Relaxed crystal structures

CaPt3S4 (Pm-3n), relaxed in r2SCAN:
{"group": "Pm-3n", "cell": {"a": 6.631}, "sites": [["Ca", "2a", 0, 0, 0], ["Pt", "6c", 0.25, 0, 0.5], ["S", "8e", 0.25, 0.25, 0.25]]}

Pt2ThS4 (I41/a), relaxed in r2SCAN:
{"group": "I4_1/a", "origin": 2, "cell": {"a": 6.892, "c": 11.964}, "sites": [["Th", "4b", 0, 0.25, 0.625], ["Pt", "8c", 0, 0, 0], ["S", "16f", 0.2943, 0.104, 0.0753]]}

PtGe2S (P21/c), relaxed in r2SCAN:
{"group": "P2_1/n", "cell": {"a": 8.439, "b": 8.684, "c": 8.392, "beta": 89.69}, "sites": [["Pt", "4e", 0.251, 0.2499, 0.2466], ["Pt", "4e", 0.7486, 0.2473, 0.2493], ["Ge", "4e", 0.1436, 0.0027, 0.3524], ["Ge", "4e", 0.8565, 0.0002, 0.3514], ["Ge", "4e", -0.0009, 0.3426, 0.8578], ["Ge", "4e", 0.6567, 0.1449, -0.0016], ["S", "4e", 0.0002, 0.3497, 0.1403], ["S", "4e", 0.3548, 0.1377, -0.001]]}

PbPtS (P213), relaxed in r2SCAN:
{"group": "P2_13", "cell": {"a": 6.27}, "sites": [["Pt", "4a", 0.9782, 0.9782, 0.9782], ["Pb", "4a", 0.6288, 0.6288, 0.6288], ["S", "4a", 0.3795, 0.3795, 0.3795]]}

Pt15Sn14S18 (R3), relaxed in r2SCAN:
{"group": "R3", "cell": {"a": 17.527, "c": 10.479}, "sites": [["Pt", "9b", 0.6672, 0.8297, 0.3188], ["Pt", "9b", 0.9119, 0.8303, 0.3219], ["Pt", "9b", 0.587, 0.6713, 0.6794], ["Pt", "9b", 0.0918, 0.6711, 0.6647], ["Pt", "9b", 0.091, 0.1692, 0.6741], ["Sn", "3a", 0, 0, 0.6307], ["Sn", "3a", 0, 0, 0.3682], ["Sn", "9b", 0.6728, 0.8369, 0.9497], ["Sn", "9b", 0.5027, 0.624, 0.1312], ["Sn", "9b", 0.1764, 0.4639, 0.4628], ["Sn", "9b", 0.6719, 0.9609, 0.4516], ["S", "9b", 0.0059, 0.1379, 0.1331], ["S", "9b", 0.1452, 0.1998, 0.1965], ["S", "9b", 0.668, 0.8353, 0.7103], ["S", "9b", 0.6605, 0.6969, 0.2147], ["S", "9b", 0.3302, 0.5374, 0.5416], ["S", "9b", 0.8351, 0.0457, 0.5221]]}

PtSnS (R3), relaxed in r2SCAN:
{"group": "R3", "cell": {"a": 17.454, "c": 10.685}, "sites": [["Pt", "3a", 0, 0, 0.99], ["Pt", "9b", 0.6671, 0.8344, 0.3183], ["Pt", "9b", 0.9207, 0.8299, 0.3322], ["Pt", "9b", 0.593, 0.6735, 0.6661], ["Pt", "9b", 0.0912, 0.6711, 0.6651], ["Pt", "9b", 0.0832, 0.1613, 0.666], ["Sn", "3a", 0, 0, 0.381], ["Sn", "9b", 0.6731, 0.8351, 0.9464], ["Sn", "9b", 0.5041, 0.6276, 0.1205], ["Sn", "9b", 0.1721, 0.4582, 0.4593], ["Sn", "9b", 0.6685, 0.4606, 0.4572], ["Sn", "9b", 0.6706, 0.9612, 0.456], ["S", "3a", 0, 0, 0.6225], ["S", "9b", 0.6825, 0.8387, 0.7073], ["S", "9b", 0.6621, 0.7058, 0.2015], ["S", "9b", 0.3285, 0.5406, 0.5396], ["S", "9b", 0.8295, 0.5396, 0.5344], ["S", "9b", 0.8297, 0.041, 0.5338]]}

Pt16Sn16S15 (R3), relaxed in r2SCAN:
{"group": "R3", "cell": {"a": 17.433, "c": 10.616}, "sites": [["Pt", "3a", 0, 0, 0.99], ["Pt", "9b", 0.6667, 0.833, 0.3219], ["Pt", "9b", 0.9237, 0.8325, 0.339], ["Pt", "9b", 0.5893, 0.6702, 0.6705], ["Pt", "9b", 0.0914, 0.6714, 0.6695], ["Pt", "9b", 0.0895, 0.1678, 0.6654], ["Sn", "3a", 0, 0, 0.5714], ["Sn", "9b", 0.6713, 0.836, 0.9504], ["Sn", "9b", 0.5028, 0.6276, 0.124], ["Sn", "9b", 0.1716, 0.4619, 0.4579], ["Sn", "9b", 0.6694, 0.4582, 0.4649], ["Sn", "9b", 0.6697, 0.9595, 0.4587], ["S", "9b", 0.665, 0.8319, 0.7129], ["S", "9b", 0.6619, 0.7058, 0.206], ["S", "9b", 0.3295, 0.5414, 0.5371], ["S", "9b", 0.8294, 0.5398, 0.5404], ["S", "9b", 0.8279, 0.0404, 0.5386]]}

Pt16Sn15S17 (R3), relaxed in r2SCAN:
{"group": "R3", "cell": {"a": 17.282, "c": 10.774}, "sites": [["Pt", "3a", 0, 0, 0.99], ["Pt", "9b", 0.667, 0.8334, 0.3228], ["Pt", "9b", 0.9244, 0.8382, 0.3335], ["Pt", "9b", 0.5927, 0.6717, 0.6702], ["Pt", "9b", 0.0895, 0.6716, 0.6703], ["Pt", "9b", 0.0857, 0.1634, 0.6696], ["Sn", "9b", 0.6673, 0.8335, 0.9524], ["Sn", "9b", 0.5012, 0.6271, 0.1259], ["Sn", "9b", 0.1712, 0.459, 0.4635], ["Sn", "9b", 0.6701, 0.46, 0.459], ["Sn", "9b", 0.6722, 0.9604, 0.4615], ["S", "3a", 0, 0, 0.6681], ["S", "3a", 0, 0, 0.3747], ["S", "9b", 0.6765, 0.8372, 0.7134], ["S", "9b", 0.6615, 0.7061, 0.2052], ["S", "9b", 0.329, 0.538, 0.5445], ["S", "9b", 0.8299, 0.5403, 0.5379], ["S", "9b", 0.8324, 0.0403, 0.5391]]}

Pt16Sn16S15 (P1), relaxed in r2SCAN:
{"group": "P1", "cell": {"a": 10.684, "b": 10.666, "c": 10.673, "alpha": 109.47, "beta": 109.55, "gamma": 109.81}, "sites": [["Pt", "1a", 0.132, 0.9965, 0.1285], ["Pt", "1a", 0.1314, 0.4963, 0.6285], ["Pt", "1a", 0.6313, 0.9968, 0.6275], ["Pt", "1a", 0.6299, 0.4946, 0.1269], ["Pt", "1a", 0.6238, 0.2538, 0.3664], ["Pt", "1a", 0.6142, 0.7485, 0.8659], ["Pt", "1a", 0.1151, 0.2512, 0.8723], ["Pt", "1a", 0.1172, 0.7537, 0.3706], ["Pt", "1a", 0.3608, 0.2413, 0.6152], ["Pt", "1a", 0.3662, 0.7463, 0.1119], ["Pt", "1a", 0.8699, 0.246, 0.1145], ["Pt", "1a", 0.8608, 0.7397, 0.6096], ["Pt", "1a", 0.3861, 0.5139, 0.3908], ["Pt", "1a", 0.3813, 0.0035, 0.8858], ["Pt", "1a", 0.8756, 0.5027, 0.8798], ["Pt", "1a", 0.8813, 0.0006, 0.3832], ["Sn", "1a", 0.6877, 0.5663, 0.6907], ["Sn", "1a", 0.7429, 0.1099, 0.2374], ["Sn", "1a", 0.236, 0.6161, 0.2366], ["Sn", "1a", 0.2345, 0.1114, 0.7445], ["Sn", "1a", 0.1308, 0.2524, 0.2634], ["Sn", "1a", 0.1185, 0.7466, 0.7569], ["Sn", "1a", 0.6193, 0.2475, 0.7549], ["Sn", "1a", 0.6212, 0.7465, 0.2549], ["Sn", "1a", 0.3734, 0.3673, 0.1291], ["Sn", "1a", 0.3734, 0.8656, 0.6251], ["Sn", "1a", 0.8732, 0.3645, 0.6246], ["Sn", "1a", 0.8704, 0.859, 0.1171], ["Sn", "1a", 0.487, 0.4964, 0.8739], ["Sn", "1a", 0.4927, 1.0017, 0.3742], ["Sn", "1a", 0.9897, 0.4981, 0.375], ["Sn", "1a", 0.9832, 0.9902, 0.8721], ["S", "1a", 0.4993, 0.8791, 0.003], ["S", "1a", 0.0018, 0.3748, 0.0035], ["S", "1a", 0.0022, 0.8779, 0.4999], ["S", "1a", 0.6241, 0.751, 0.494], ["S", "1a", 0.6249, 0.2485, 0.9943], ["S", "1a", 0.1203, 0.7479, 0.9933], ["S", "1a", 0.1243, 0.2481, 0.4965], ["S", "1a", 0.3736, 0.6288, 0.6252], ["S", "1a", 0.3761, 0.1329, 0.1299], ["S", "1a", 0.8728, 0.6261, 0.122], ["S", "1a", 0.8744, 0.128, 0.6254], ["S", "1a", 0.7511, 0.4968, 0.3702], ["S", "1a", 0.7503, 0.9961, 0.8721], ["S", "1a", 0.2507, 0.4982, 0.8727], ["S", "1a", 0.2574, 1.0042, 0.3741]]}
